Relaxed structures from a DFT study of these cases:
- benzoic acid adsorbed on amorphous Si3N4 with 4.3 NH2 and 4.3 NH per nm²
- the reaction PhCOOH → C7H5O2* + H* (PhCOOH = benzoic acid) on amorphous Si3N4 with 4.3 NH2 and 4.3 NH per nm²
- the reaction PhCOOH → C7H5O2* + H* (by O-H scission, opening one of the surface's Si-N bonds; PhCOOH = benzoic acid) on amorphous Si3N4 with 4.3 NH2 and 4.3 NH per nm²
- the reaction NH2* + PhCOOH → C7H5O2* + NH3 (PhCOOH = benzoic acid) on amorphous Si3N4 with 4.3 NH2 and 4.3 NH per nm²

They can include metastable forms and reference structures, such as a clean host or a free molecule. Learned potentials proposed many of the starting structures, and made any amorphous part.

A slab (C7H31N45O2Si31), relaxed in r2SCAN+rVV10 with the first 39 atoms held:
116
Lattice="10.7284 0 0 0.5929 10.8538 0 0 0 30" pbc="T T F"
H 2.188 4.547 6
H 5.754 2.33 6.18
H 10.494 4.26 6.169
H 3.997 7.335 6.398
H 6.981 8.052 6.418
H 3.483 2.948 6.589
H 6.258 10.457 6.727
H 5.228 4.858 6.786
Si 1.007 4.578 6.898
H 1.956 8.568 7.009
H 10.335 1.802 7.178
N 3.734 6.919 7.282
Si 5.192 1.868 7.478
N 3.711 2.662 7.536
N 8.811 6.255 7.483
H 2.967 10.382 7.474
N 5.474 0.144 7.553
H 8.732 0.884 7.606
H 11.187 8.916 7.608
N 0.959 6.191 7.706
Si 7.428 7.49 7.714
N 8.138 0.096 7.828
Si 4.791 5.75 7.882
Si 2.231 7.385 7.867
N 10.335 8.554 8.019
N 1.193 3.546 8.276
Si 10.277 6.88 8.401
N 3.258 10.443 8.433
Si 10.619 2.415 8.501
N 6.178 6.616 8.522
Si 6.696 0.455 8.708
N 6.376 2.136 8.84
Si 2.89 3.427 8.774
Si 9.291 9.658 8.783
Si 8.696 4.95 8.914
N 7.897 8.588 8.904
N 9.094 3.269 8.985
N 3.942 4.813 9.137
N 2.371 7.853 9.543
Si 2.264 0.795 9.614
N 0.541 1.134 9.558
Si 3.485 9.261 9.629
Si 7.498 3.028 9.841
N 9.796 5.969 9.785
N 7.274 4.74 9.892
N 3.083 2.259 9.994
N 4.98 8.628 10.001
Si 6.639 8.917 10.039
Si 6.424 6.199 10.216
N 7.102 10.53 10.346
N 9.644 10.516 10.316
Si 3.919 5.095 10.825
N 3.426 10.56 10.809
Si 10.526 0.259 10.89
Si 1.963 7.064 11.104
N 7.035 7.59 11.099
N 5.011 6.284 11.246
N 2.294 5.342 11.275
Si 10.031 5.742 11.442
N 7.796 2.461 11.463
Si 8.423 10.336 11.513
Si 3.661 2.448 11.618
N 4.635 3.794 11.602
Si 4.703 7.944 11.616
N 0.962 9.675 11.611
N 10.52 4.111 11.79
N 11.109 7.046 11.766
N 3.035 7.99 12.144
N 4.747 1.271 12.241
N 10.49 1.351 12.262
Si 9.443 2.773 12.277
Si 4.384 10.708 12.262
Si 1.44 4.249 12.383
Si 10.635 8.569 12.426
N 8.957 8.859 12.377
H 5.101 4.011 12.48
N 8.719 6.016 12.505
Si 7.916 7.505 12.544
Si 6.459 1.778 12.554
N 2.214 2.692 12.557
N 5.261 9.278 12.59
Si 2.143 9.361 12.838
N 7.393 0.389 12.901
Si 1.284 1.383 13.177
H 8.58 5.327 13.234
N 2.94 10.831 13.313
H 5.749 9.112 13.463
H 7.876 10.681 13.732
N 6.213 2.883 13.834
N 9.09 3.201 13.924
N 0.86 8.807 13.877
N 1.382 4.835 14.002
N 7.034 7.623 14.036
H 1.295 5.83 14.15
H 7.007 3.369 14.227
H 9.904 3.654 14.335
H 6.441 6.838 14.279
H 8.851 2.413 14.516
H 5.451 2.731 14.479
H 2.046 4.419 14.645
H 0.966 8.142 14.629
O 0.778 1.646 14.75
H 7.609 7.849 14.837
C 1.609 1.786 15.802
O 2.584 2.506 15.789
H 11.038 10.696 15.92
C 0.197 0.013 16.875
C 1.193 0.986 16.978
H 10.421 9.341 17.907
C 11.187 10.103 17.986
C 1.85 1.188 18.192
H 2.627 1.94 18.242
C 1.109 10.312 19.197
C 1.508 0.429 19.299
H 0.846 9.714 20.061
H 2.015 0.588 20.243

A slab (C7H31N45O2Si31), relaxed in r2SCAN+rVV10 with the first 39 atoms held:
116
Lattice="10.7284 0 0 0.5929 10.8538 0 0 0 30" pbc="T T F"
H 2.188 4.547 6
H 5.754 2.33 6.18
H 10.494 4.26 6.169
H 3.997 7.335 6.398
H 6.981 8.052 6.418
H 3.483 2.948 6.589
H 6.258 10.457 6.727
H 5.228 4.858 6.786
Si 1.007 4.578 6.898
H 1.956 8.568 7.009
H 10.335 1.802 7.178
N 3.734 6.919 7.282
Si 5.192 1.868 7.478
N 3.711 2.662 7.536
N 8.811 6.255 7.483
H 2.967 10.382 7.474
N 5.474 0.144 7.553
H 8.732 0.884 7.606
H 11.187 8.916 7.608
N 0.959 6.191 7.706
Si 7.428 7.49 7.714
N 8.138 0.096 7.828
Si 4.791 5.75 7.882
Si 2.231 7.385 7.867
N 10.335 8.554 8.019
N 1.193 3.546 8.276
Si 10.277 6.88 8.401
N 3.258 10.443 8.433
Si 10.619 2.415 8.501
N 6.178 6.616 8.522
Si 6.696 0.455 8.708
N 6.376 2.136 8.84
Si 2.89 3.427 8.774
Si 9.291 9.658 8.783
Si 8.696 4.95 8.914
N 7.897 8.588 8.904
N 9.094 3.269 8.985
N 3.942 4.813 9.137
N 2.371 7.853 9.543
Si 2.264 0.795 9.615
N 0.541 1.136 9.56
Si 3.485 9.261 9.629
Si 7.498 3.028 9.842
N 9.796 5.968 9.784
N 7.274 4.74 9.893
N 3.084 2.259 9.993
N 4.979 8.628 10
Si 6.639 8.917 10.039
Si 6.423 6.199 10.216
N 7.103 10.53 10.345
N 9.645 10.52 10.316
Si 3.919 5.095 10.824
N 3.427 10.56 10.809
Si 10.527 0.261 10.893
Si 1.963 7.064 11.103
N 7.034 7.589 11.099
N 5.011 6.284 11.247
N 2.294 5.34 11.275
Si 10.029 5.744 11.442
N 7.795 2.459 11.465
Si 8.424 10.337 11.512
Si 3.664 2.449 11.617
N 4.638 3.794 11.6
Si 4.702 7.944 11.615
N 0.963 9.674 11.608
N 10.516 4.112 11.793
N 11.108 7.046 11.765
N 3.034 7.989 12.144
N 4.747 1.269 12.238
N 10.495 1.351 12.268
Si 9.442 2.77 12.28
Si 4.383 10.708 12.262
Si 1.435 4.246 12.376
Si 10.634 8.57 12.425
N 8.957 8.859 12.374
H 5.102 4.01 12.478
N 8.722 6.021 12.511
Si 7.915 7.507 12.544
Si 6.457 1.776 12.555
N 2.216 2.696 12.555
N 5.26 9.277 12.589
Si 2.141 9.36 12.838
N 7.392 0.388 12.901
Si 1.294 1.384 13.184
H 8.567 5.32 13.225
N 2.939 10.829 13.311
H 5.752 9.116 13.461
H 7.87 10.674 13.729
N 6.201 2.874 13.839
N 9.075 3.209 13.921
N 0.859 8.808 13.874
N 1.362 4.832 14.001
N 7.031 7.632 14.035
H 1.164 5.817 14.121
H 6.98 3.38 14.236
H 9.892 3.645 14.346
H 6.407 6.866 14.261
H 8.803 2.431 14.511
H 5.427 2.722 14.469
H 2.134 4.554 14.594
H 0.959 8.154 14.636
O 0.774 1.681 14.752
H 7.615 7.815 14.842
O 2.71 2.393 15.666
C 1.558 2.034 15.78
H 9.831 0.985 16.305
C 0.847 1.957 17.082
C 10.304 1.392 17.19
H 2.473 2.883 18.111
C 1.483 2.457 18.219
C 9.675 1.334 18.426
H 8.691 0.892 18.51
C 0.85 2.403 19.45
C 10.309 1.842 19.555
H 1.343 2.795 20.331
H 9.816 1.799 20.519
